Relaxed structures from a DFT study of N on O's site in amorphous In-Ga-Zn oxide (In:Ga:Zn = 2:2:1)

They can include metastable forms and reference structures, such as a clean host or a free molecule. Learned potentials proposed many of the starting structures, and made any amorphous part.

A periodic cell (Ga28In28NO97Zn14, charge -1), relaxed in HSE06:
168
Lattice="12.9777 0 0 0 12.9777 0 0 0 12.9777" pbc="T T T"
O 5.196 5.709 0.103
O 7.836 7.789 0.11
Ga 9.264 10.726 0.092
Ga 6.206 11.109 0.217
Zn 4.88 3.693 0.378
Zn 2.132 2.342 0.543
In 3.365 6.655 0.529
O 6.023 12.897 0.487
In 12.67 10.101 0.648
O 9.48 3.762 0.663
In 10.931 5.193 0.655
Ga 9.614 7.854 0.764
O 1.833 9.976 0.929
O 9.093 0.801 1.14
O 3.235 0.859 1.059
O 10.285 9.559 1.149
O 4.675 10.325 1.069
O 12.687 12.25 1.122
O 7.761 10.779 1.174
In 6.55 6.759 1.452
Ga 0.562 6.85 1.647
O 12.574 8.372 1.873
O 12.51 5.377 1.97
O 9.892 6.507 1.979
O 4.722 7.572 1.969
In 7.312 0.188 2.154
O 1.676 3.208 2.234
In 9.586 2.503 2.345
O 4.668 3.558 2.32
O 2.229 6.51 2.329
O 7.191 5.02 2.364
O 11.667 2.59 2.537
Ga 4.74 9.283 2.626
Zn 3.858 0.22 2.684
Ga 0.051 3.835 2.766
Ga 2.037 10.306 2.768
O 7.55 2.168 2.931
Ga 6.351 3.573 3.049
O 7.567 7.726 3.034
Zn 8.081 9.775 2.98
Ga 12.594 12.325 3.003
O 0.285 10.577 3.165
Ga 3.142 3.331 3.345
O 5.631 0.084 3.414
In 8.738 5.886 3.546
In 11.466 9.388 3.479
O 11.003 11.617 3.544
O 3.141 9.069 3.567
O 2.886 11.733 3.552
O 6.054 9.792 3.74
O 8.11 11.831 3.7
In 3.284 6.77 4.048
O 0.209 0.655 4.121
O 9.384 3.933 4.082
O 3.427 1.686 4.18
O 9.573 9.243 4.167
O 9.873 1.204 4.4
O 12.879 3.952 4.583
O 2.866 4.608 4.609
Ga 9.661 12.333 4.568
In 11.752 2.066 4.658
Zn 6.44 11.512 4.7
O 5.184 6.546 4.789
O 6.16 3.376 4.897
In 6.68 7.949 5.021
O 12.328 8.19 5.042
Zn 1.808 1.086 5.128
In 5.292 1.278 5.169
In 8.316 2.503 5.234
O 8.155 6.42 5.449
In 3.428 11.141 5.479
O 2.41 7.254 5.844
O 7.242 0.916 5.901
Zn 5.373 4.904 5.871
Ga 0.976 8.334 5.982
Zn 9.179 9.843 5.974
O 5.196 12.206 6
O 7.253 9.625 6.141
O 1.485 10.069 6.213
Ga 12.331 4.517 6.258
O 9.689 11.689 6.289
Ga 2.423 4.102 6.431
O 2.243 12.64 6.414
O 10.959 5.745 6.544
O 11.704 2.823 6.593
Ga 11.45 7.52 6.567
O 1.844 2.344 6.668
O 4.152 9.696 6.715
In 8.835 5.193 6.923
O 8.886 3.188 7.139
O 11.989 12.839 7.069
O 0.878 4.977 7.165
Zn 3.854 6.749 7.211
O 10.132 8.607 7.182
O 4.842 1.637 7.313
N 3.957 4.748 7.263
In 0.59 11.645 7.259
O 5.686 7.585 7.45
O 0.052 7.735 7.519
O 6.685 4.863 7.671
In 6.541 0.33 7.773
In 5.967 9.701 7.796
Ga 10.276 12.53 7.92
In 2.971 0.978 8.013
In 12.476 1.716 8.128
In 2.785 9.654 8.246
In 5.26 3.439 8.427
O 8.454 6.517 8.55
O 8.492 12.935 8.496
Ga 6.568 6.472 8.557
In 1.112 6.363 8.731
Ga 9.222 8.242 8.689
O 2.836 7.569 8.8
O 1.021 10.473 8.949
O 6.264 11.555 8.911
O 1.082 0.527 8.97
O 10.668 1.14 8.958
O 3.386 12.039 8.995
In 8.944 2.28 9.077
O 7.784 9.285 9.143
O 6.788 2.03 9.252
O 10.425 11.168 9.315
O 4.504 9.636 9.491
O 3.099 2.439 9.666
O 12.844 2.974 9.755
In 8.265 11.341 9.903
O 10.124 3.915 9.975
O 10.129 7.541 10.086
O 4.957 4.509 10.206
Ga 4.792 11.419 10.183
O 1.896 5.134 10.345
Zn 9.413 5.681 10.258
O 6.079 7.16 10.284
Zn 4.152 7.898 10.296
In 1.708 11.915 10.29
Zn 1.363 1.997 10.422
O 12.843 6.772 10.403
Ga 3.289 3.97 10.683
O 4.967 0.177 10.941
Ga 11.35 11.112 10.873
Ga 11.477 3.096 10.951
Ga 11.57 7.85 11.131
In 7.264 8.669 11.244
In 6.673 1.204 11.337
O 8.678 2.118 11.346
O 12.892 12.049 11.284
Zn 6.113 5.463 11.375
O 8.002 5.186 11.5
O 8.929 9.903 11.464
O 6.036 10.368 11.544
Ga 0.588 5.521 11.576
O 3.228 11.293 11.644
O 8.091 12.608 11.553
O 12.045 9.547 11.661
O 11.231 1.541 12.052
O 12.211 4.388 12.13
O 3.584 8.212 12.118
O 1.108 1.384 12.207
Ga 9.535 0.671 12.31
Ga 8.179 3.598 12.364
O 10.503 11.926 12.374
O 3.147 3.718 12.501
Zn 4.091 0.123 12.614
Ga 12.608 0.386 12.588
O 6.477 2.893 12.639
O 10.841 7.019 12.601
Ga 3.32 9.884 12.803
O 1.286 6.535 12.927
